Relaxed crystal structures

Ag3Sn2Si3P6 (I-43m), relaxed in r2SCANh:
{"group": "I-43m", "cell": {"a": 10.403}, "sites": [["Ag", "12e", 0.1965, 0, 0], ["Si", "12d", 0.25, 0.5, 0], ["Sn", "8c", 0.2938, 0.2938, 0.2938], ["P", "24g", 0.1257, 0.1257, 0.3738]]}

Ag3Au3Ge4Si6P12 (R3m), relaxed in r2SCAN:
{"group": "R3m", "cell": {"a": 14.368, "c": 8.871}, "sites": [["Au", "9b", 0.0674, -0.0674, 0.1353], ["Ag", "9b", -0.0669, 0.0669, 0.8714], ["Ge", "3a", 0, 0, 0.5768], ["Ge", "9b", 0.1934, -0.1934, 0.7999], ["Si", "18c", -0.0005, 0.7487, 0.4931], ["P", "9b", 0.0791, -0.0791, 0.4126], ["P", "9b", 0.1638, -0.1638, 0.0656], ["P", "18c", 0.7495, 0.9942, 0.7464]]}

Ag2AuGe2Si3P6 (I-42m), relaxed in r2SCAN:
{"group": "I-42m", "cell": {"a": 10.272, "c": 10.05}, "sites": [["Ag", "8f", 0.1969, 0, 0], ["Au", "4e", 0, 0, 0.2044], ["Si", "4d", 0, 0.5, 0.25], ["Si", "8g", 0.2483, 0, 0.5], ["Ge", "8i", 0.29, 0.29, 0.2913], ["P", "8i", 0.1281, 0.1281, 0.3651], ["P", "16j", 0.3685, 0.13, 0.1284]]}

AgAu2Ge2Si3P6 (I-42m), relaxed in r2SCAN:
{"group": "I-42m", "cell": {"a": 10.109, "c": 10.317}, "sites": [["Au", "8f", 0.2037, 0, 0], ["Ag", "4e", 0, 0, 0.1961], ["Si", "4d", 0, 0.5, 0.25], ["Si", "8g", 0.2515, 0, 0.5], ["Ge", "8i", 0.2915, 0.2915, 0.2903], ["P", "8i", 0.1295, 0.1295, 0.3688], ["P", "16j", 0.3655, 0.1276, 0.129]]}

Ag6Ge4Si6P12S (I-43m), relaxed in r2SCAN:
{"group": "I-43m", "cell": {"a": 10.456}, "sites": [["Ag", "12e", 0.2398, 0, 0], ["Si", "12d", 0.25, 0.5, 0], ["Ge", "8c", 0.2916, 0.2916, 0.2916], ["P", "24g", 0.1338, 0.1338, 0.3763], ["S", "2a", 0, 0, 0]]}

Ag2AuGe2Si3P6 (Cm), relaxed in r2SCAN:
{"group": "Cm", "cell": {"a": 10.272, "b": 14.357, "c": 8.813, "beta": 125.33}, "sites": [["Au", "4b", 0.102, 0.0993, 0.204], ["Ag", "4b", 0.9111, 0.8991, 0.8024], ["Ag", "2a", 0.2043, 0, 0.0032], ["Ag", "2a", 0.8045, 0, -0.0076], ["Ge", "2a", 0.5828, 0, 0.5737], ["Ge", "2a", 0.0028, 0, 0.4119], ["Ge", "4b", 0.7112, 0.2905, -0.0119], ["Si", "4b", 0.3752, 0.8749, 0.7395], ["Si", "4b", 0.6281, 0.1259, 0.2413], ["Si", "4b", 0.5006, 0.2507, 0.489], ["P", "2a", 0.5029, 0, 0.2526], ["P", "2a", 0.2409, 0, 0.7359], ["P", "4b", 0.6318, 0.1294, -0.0117], ["P", "4b", 0.379, 0.1189, 0.4855], ["P", "4b", 0.9909, 0.2466, 0.2262], ["P", "4b", 0.7513, 0.7521, 0.7482], ["P", "4b", 0.882, 0.8804, 0.4958]]}

Ag2AuGe2Si3P6 (Cm), relaxed in r2SCAN:
{"group": "Im", "cell": {"a": 25.634, "b": 3.747, "c": 5.892, "beta": 88.98}, "sites": [["Au", "2a", 0, 0, 0.01], ["Ag", "2a", 0.1618, 0, 0.015], ["Si", "2a", 0.3003, 0, 0.9824], ["Si", "2a", 0.4428, 0, 0.9836], ["Ge", "2a", 0.5806, 0, 0.0053], ["Si", "2a", 0.7287, 0, 0.9872], ["Ag", "2a", 0.8726, 0, -0.0147], ["Ge", "2a", 0.0821, 0, 0.7648], ["P", "2a", 0.2331, 0, 0.7245], ["P", "2a", 0.372, 0, 0.7693], ["P", "2a", 0.513, 0, 0.751], ["P", "2a", 0.6568, 0, 0.7874], ["P", "2a", 0.7959, 0, 0.7209], ["P", "2a", 0.9451, 0, 0.702]]}
